Relaxed structures: F-43m InAs(110) on Fd-3m La2Zr2O7(110)

3 cells of InAs(110) on 1 of La2Zr2O7(110), with [1-1-2] along [1-10]; the film is strained by +2.3% and +2.3% in the plane and −1.6% along its normal. The learned potential PET-MAD placed the film on the substrate, for up to three pairs of terminations. DFT then relaxed up to 6 Å on each side of the interface, with the rest of the substrate held and the rest of the film rigid, and the same atoms of each slab alone.

The interface (33 As, 33 In, 20 La, 70 O and 20 Zr atoms), relaxed in r2SCAN+rVV10:
176
Lattice="7.6252 0 0 0 10.7837 0 0 0 56" pbc="T T F"
O 1.7 8.136 6.753
O 5.925 8.134 6.759
La 3.809 9.623 6.982
Zr 0 9.255 7.079
O 1.493 0.008 7.306
O 6.132 0.007 7.305
O 3.814 0.68 8.627
O 0 2.134 8.847
O 3.813 5.228 8.836
La 1.927 6.744 8.759
La 5.697 6.744 8.753
O 3.81 8.34 8.793
Zr 1.81 1.202 8.922
Zr 5.815 1.199 8.921
O 0 5.549 8.905
O 0.003 8.571 8.912
O 2.254 2.711 10.298
O 5.368 2.712 10.294
O 1.597 10.747 10.444
O 6.027 10.748 10.446
Zr 3.811 4.118 10.605
La 7.624 4.053 10.599
La 3.812 9.314 10.834
Zr 0 9.361 10.825
O 2.242 5.39 11.109
O 5.381 5.387 11.114
O 1.597 8.108 11.087
O 6.028 8.105 11.082
O 3.813 0 12.644
La 1.906 1.348 12.644
La 5.719 1.348 12.644
O 0 2.696 12.644
O 3.813 3.158 12.644
O 0 5.854 12.644
Zr 1.906 6.74 12.644
Zr 5.719 6.74 12.644
O 3.813 7.626 12.644
O 0 10.322 12.644
O 2.233 5.392 14.224
O 5.392 5.392 14.224
O 1.579 8.088 14.224
O 6.046 8.088 14.224
La 0 4.044 14.55
Zr 3.813 4.044 14.55
Zr 0 9.436 14.55
La 3.813 9.436 14.55
O 1.579 0 14.877
O 6.046 0 14.877
O 2.233 2.696 14.877
O 5.392 2.696 14.877
O 3.813 0.462 16.457
Zr 1.906 1.348 16.457
Zr 5.719 1.348 16.457
O 0 2.234 16.457
O 3.813 4.93 16.457
O 0 5.392 16.457
La 1.906 6.74 16.457
La 5.719 6.74 16.457
O 3.813 8.088 16.457
O 0 8.55 16.457
O 1.579 0 18.036
O 6.046 0 18.036
O 2.233 2.696 18.036
O 5.392 2.696 18.036
La 0 4.044 18.363
Zr 3.813 4.044 18.363
Zr 0 9.436 18.363
La 3.813 9.436 18.363
O 2.233 5.392 18.69
O 5.392 5.392 18.69
O 1.579 8.088 18.69
O 6.046 8.088 18.69
O 3.813 0 20.269
La 1.906 1.348 20.269
La 5.719 1.348 20.269
O 0 2.696 20.269
O 3.813 3.158 20.269
O 0 5.854 20.269
Zr 1.906 6.74 20.269
Zr 5.719 6.74 20.269
O 3.813 7.626 20.269
O 0 10.322 20.269
O 2.224 5.396 21.832
O 5.355 5.406 21.82
O 1.587 8.101 21.832
O 6.038 8.167 21.764
La 3.807 9.269 22.083
Zr 0.016 9.386 22.128
Zr 3.797 4.116 22.294
La 7.622 4.082 22.272
O 1.69 10.779 22.373
O 2.234 2.706 22.517
O 5.416 2.729 22.652
O 6.046 10.767 22.658
Zr 1.88 1.222 23.939
O 7.55 5.504 24.005
O 7.566 8.469 23.973
Zr 5.852 1.345 24.076
O 3.767 5.142 24.085
La 1.869 6.677 24.131
O 0.081 2.143 24.163
O 3.71 8.305 24.16
La 5.623 6.69 24.257
O 3.856 0.961 24.544
O 1.537 10.419 25.111
Zr 7.58 9.228 25.804
O 6.177 0.205 25.92
O 5.789 8.338 26.021
La 3.878 9.715 25.995
O 1.128 7.64 26.263
As 6.524 3.421 27.635
As 3.914 6.708 27.811
In 6.68 0.837 28.004
As 1.404 10.323 28.161
In 1.523 7.617 28.349
In 4.174 4.206 28.466
In 5.106 7.675 29.948
As 5.138 10.376 29.892
In 7.59 4.04 29.998
As 2.494 3.116 30.13
In 2.63 0.458 30.228
As 7.563 6.686 30.172
In 6.354 0.438 32.135
As 3.847 6.785 32.148
As 6.35 3.123 32.169
In 3.845 4.104 32.217
In 1.318 7.639 32.216
As 1.251 10.309 32.258
In 2.568 0.466 34.309
As 2.539 3.143 34.308
In 0.026 4.061 34.309
As 7.622 6.737 34.308
In 5.109 7.656 34.309
As 5.08 10.332 34.308
In 6.38 0.466 36.428
As 6.351 3.143 36.427
In 3.838 4.061 36.428
As 3.81 6.737 36.427
In 1.297 7.656 36.428
As 1.268 10.332 36.427
In 2.568 0.466 38.547
As 2.539 3.143 38.546
In 0.026 4.061 38.547
As 7.622 6.737 38.546
In 5.109 7.656 38.547
As 5.08 10.332 38.546
In 6.38 0.466 40.665
As 6.351 3.143 40.665
In 3.838 4.061 40.665
As 3.81 6.737 40.665
In 1.297 7.656 40.665
As 1.268 10.332 40.665
In 2.568 0.466 42.784
As 2.539 3.143 42.784
In 0.026 4.061 42.784
As 7.622 6.737 42.784
In 5.109 7.656 42.784
As 5.08 10.332 42.784
In 6.393 0.478 44.868
As 6.373 3.16 44.914
In 3.851 4.073 44.868
As 3.831 6.755 44.914
In 1.31 7.667 44.868
As 1.289 10.35 44.914
As 2.523 3.141 47.001
As 7.607 6.736 47.001
As 5.065 10.33 47.001
In 2.559 0.469 47.087
In 0.017 4.063 47.087
In 5.1 7.658 47.087
In 6.729 0.731 48.633
In 4.187 4.325 48.633
In 1.645 7.92 48.633
As 6.493 3.26 49.348
As 3.952 6.854 49.348
As 1.41 10.449 49.348

The strained slab of F-43m InAs(110) alone (33 As and 33 In atoms), relaxed in r2SCAN+rVV10:
66
Lattice="7.6252 0 0 0 10.7837 0 0 0 35.84" pbc="T T F"
As 6.462 3.245 7.106
As 3.921 6.839 7.107
As 1.379 10.434 7.107
In 6.707 0.722 7.828
In 4.165 4.316 7.828
In 1.623 7.911 7.828
In 2.521 0.463 9.361
In 7.605 4.057 9.361
In 5.063 7.652 9.361
As 2.492 3.138 9.466
As 7.576 6.732 9.466
As 5.034 10.327 9.466
As 6.336 3.163 11.544
As 3.795 6.758 11.544
As 1.253 10.352 11.544
In 6.352 0.479 11.593
In 3.81 4.074 11.593
In 1.268 7.668 11.593
In 2.521 0.476 13.685
As 2.493 3.152 13.685
In 7.605 4.07 13.685
As 7.576 6.746 13.685
In 5.063 7.665 13.685
As 5.034 10.341 13.685
In 6.334 0.476 15.804
As 6.305 3.152 15.804
In 3.792 4.07 15.804
As 3.763 6.746 15.804
In 1.25 7.665 15.804
As 1.222 10.341 15.804
In 2.521 0.476 17.923
As 2.493 3.152 17.923
In 7.605 4.07 17.923
As 7.576 6.746 17.923
In 5.063 7.665 17.923
As 5.034 10.341 17.923
In 6.334 0.476 20.042
As 6.305 3.152 20.042
In 3.792 4.07 20.042
As 3.763 6.746 20.042
In 1.25 7.665 20.042
As 1.222 10.341 20.042
In 2.521 0.476 22.161
As 2.493 3.152 22.161
In 7.605 4.07 22.161
As 7.576 6.746 22.161
In 5.063 7.665 22.161
As 5.034 10.341 22.161
In 6.347 0.487 24.245
In 3.805 4.082 24.245
In 1.263 7.677 24.245
As 6.326 3.17 24.291
As 3.785 6.764 24.291
As 1.243 10.359 24.291
As 2.477 3.15 26.378
As 7.561 6.745 26.378
As 5.019 10.339 26.378
In 2.512 0.478 26.464
In 7.596 4.072 26.464
In 5.054 7.667 26.464
In 6.683 0.74 28.01
In 4.141 4.335 28.01
In 1.599 7.929 28.01
As 6.447 3.269 28.725
As 3.905 6.864 28.725
As 1.364 10.458 28.725
